Relaxed structures: Cmc21 Mg2PN3(100) on I-42d CuAlTe2(110)

4 cells of Mg2PN3(100) on 2 of CuAlTe2(110), with [011] along [1-11]; the film is strained by +0.2% and −3.9% in the plane and +1.5% along its normal. The learned potential PET-MAD placed the film on the substrate, for up to three pairs of terminations. DFT then relaxed up to 6 Å on each side of the interface, with the rest of the substrate held and the rest of the film rigid, and the same atoms of each slab alone.

The strained slab of Cmc21 Mg2PN3(100) alone (64 Mg, 96 N and 32 P atoms), relaxed in r2SCAN+rVV10:
192
Lattice="7.3394 0 0 2.5272 13.8676 0 0 0 32" pbc="T T F"
Mg 7.087 2.002 7.09
Mg 4.139 2.557 7.081
Mg 4.05 5.468 7.09
Mg 1.101 6.024 7.081
Mg 8.351 8.935 7.09
Mg 5.403 9.491 7.081
Mg 5.313 12.402 7.09
Mg 2.365 12.958 7.081
N 1.538 0.201 7.188
N 5.657 0.574 7.208
N 5.839 3.668 7.188
N 2.619 4.041 7.208
N 2.801 7.135 7.188
N 6.921 7.508 7.208
N 7.103 10.602 7.188
N 3.883 10.974 7.208
P 4.859 0.331 8.598
P 1.928 0.908 8.592
N 3.541 1.387 8.622
N 1.052 2.332 8.624
P 1.821 3.798 8.598
P 6.229 4.375 8.592
N 7.842 4.854 8.622
N 5.354 5.798 8.624
P 6.122 7.265 8.598
P 3.191 7.841 8.592
N 4.804 8.321 8.622
N 2.316 9.265 8.624
P 3.084 10.732 8.598
P 7.493 11.308 8.592
N 9.106 11.788 8.622
N 6.617 12.732 8.624
N 1.554 0.175 9.99
N 5.662 0.552 9.992
N 5.856 3.642 9.99
N 2.624 4.019 9.992
N 2.818 7.109 9.99
N 6.926 7.486 9.992
N 7.119 10.576 9.99
N 3.888 10.953 9.992
Mg 7.128 1.968 10.24
Mg 4.146 2.523 10.243
Mg 4.09 5.435 10.24
Mg 1.108 5.989 10.243
Mg 8.391 8.902 10.24
Mg 5.41 9.456 10.243
Mg 5.353 12.369 10.24
Mg 2.372 12.923 10.243
Mg 4.972 0.232 11.924
Mg 1.996 0.79 11.918
Mg 1.934 3.699 11.924
Mg 6.297 4.257 11.918
Mg 6.235 7.166 11.924
Mg 3.259 7.724 11.918
Mg 3.197 10.633 11.924
Mg 7.561 11.191 11.918
N 3.704 1.91 12.159
N 0.477 2.274 12.167
N 8.006 5.377 12.159
N 4.778 5.741 12.167
N 4.968 8.844 12.159
N 1.74 9.208 12.167
N 9.269 12.311 12.159
N 6.042 12.675 12.167
N 6.231 0.593 13.542
P 6.994 2.057 13.542
P 4.084 2.646 13.541
N 5.692 3.121 13.542
N 3.193 4.059 13.542
P 3.956 5.524 13.542
P 8.385 6.112 13.541
N 2.654 6.588 13.542
N 7.494 7.526 13.542
P 8.258 8.991 13.542
P 5.347 9.579 13.541
N 6.956 10.055 13.542
N 4.456 10.993 13.542
P 5.22 12.458 13.542
P 9.649 13.046 13.541
N 3.918 13.522 13.542
N 3.702 1.912 14.923
N 0.479 2.273 14.915
N 8.004 5.378 14.923
N 4.781 5.74 14.915
N 4.966 8.845 14.923
N 1.743 9.207 14.915
N 9.268 12.312 14.923
N 6.044 12.673 14.915
Mg 4.967 0.237 15.157
Mg 1.993 0.798 15.159
Mg 1.929 3.704 15.157
Mg 6.294 4.265 15.159
Mg 6.231 7.171 15.157
Mg 3.256 7.732 15.159
Mg 3.193 10.638 15.157
Mg 7.558 11.199 15.159
Mg 7.12 1.969 16.845
Mg 4.143 2.532 16.844
Mg 4.082 5.436 16.845
Mg 1.105 5.999 16.844
Mg 8.384 8.903 16.845
Mg 5.406 9.466 16.844
Mg 5.346 12.37 16.845
Mg 2.368 12.932 16.844
N 1.554 0.177 17.079
N 5.665 0.54 17.087
N 5.855 3.644 17.079
N 2.627 4.007 17.087
N 2.817 7.111 17.079
N 6.929 7.474 17.087
N 7.119 10.578 17.079
N 3.891 10.941 17.087
P 4.843 0.323 18.462
P 1.933 0.912 18.462
N 3.541 1.388 18.462
N 1.042 2.326 18.462
P 1.806 3.79 18.462
P 6.234 4.379 18.462
N 7.843 4.855 18.462
N 5.343 5.793 18.462
P 6.107 7.257 18.462
P 3.196 7.846 18.462
N 4.805 8.322 18.462
N 2.306 9.26 18.462
P 3.069 10.724 18.462
P 7.498 11.313 18.462
N 9.106 11.789 18.462
N 6.607 12.727 18.462
N 1.552 0.178 19.843
N 5.668 0.539 19.835
N 5.853 3.645 19.843
N 2.63 4.006 19.835
N 2.815 7.112 19.843
N 6.931 7.473 19.835
N 7.117 10.579 19.843
N 3.893 10.94 19.835
Mg 7.118 1.97 20.077
Mg 4.143 2.532 20.08
Mg 4.08 5.437 20.077
Mg 1.105 5.999 20.08
Mg 8.382 8.904 20.077
Mg 5.407 9.466 20.08
Mg 5.344 12.371 20.077
Mg 2.369 12.933 20.08
Mg 4.978 0.241 21.761
Mg 1.995 0.794 21.757
Mg 1.94 3.708 21.761
Mg 6.296 4.26 21.757
Mg 6.241 7.175 21.761
Mg 3.258 7.727 21.757
Mg 3.204 10.642 21.761
Mg 7.56 11.194 21.757
N 3.703 1.91 22
N 0.476 2.291 21.998
N 8.005 5.376 22
N 4.778 5.758 21.998
N 4.967 8.843 22
N 1.74 9.225 21.998
N 9.268 12.31 22
N 6.041 12.692 21.998
N 6.245 0.604 23.373
P 7.015 2.072 23.396
P 4.074 2.64 23.401
N 5.689 3.122 23.374
N 3.207 4.07 23.373
P 3.977 5.539 23.396
P 8.376 6.107 23.401
N 2.651 6.588 23.374
N 7.509 7.537 23.373
P 8.279 9.006 23.396
P 5.338 9.574 23.401
N 6.952 10.055 23.374
N 4.471 11.004 23.373
P 5.241 12.473 23.396
P 9.639 13.041 23.401
N 3.914 13.522 23.374
N 3.684 1.931 24.797
N 0.474 2.314 24.78
N 7.985 5.398 24.797
N 4.775 5.781 24.78
N 4.947 8.865 24.797
N 1.737 9.248 24.78
N 9.249 12.332 24.797
N 6.039 12.714 24.78
Mg 4.934 0.275 24.905
Mg 1.989 0.827 24.918
Mg 1.897 3.741 24.905
Mg 6.291 4.294 24.918
Mg 6.198 7.208 24.905
Mg 3.253 7.761 24.918
Mg 3.16 10.675 24.905
Mg 7.554 11.228 24.918
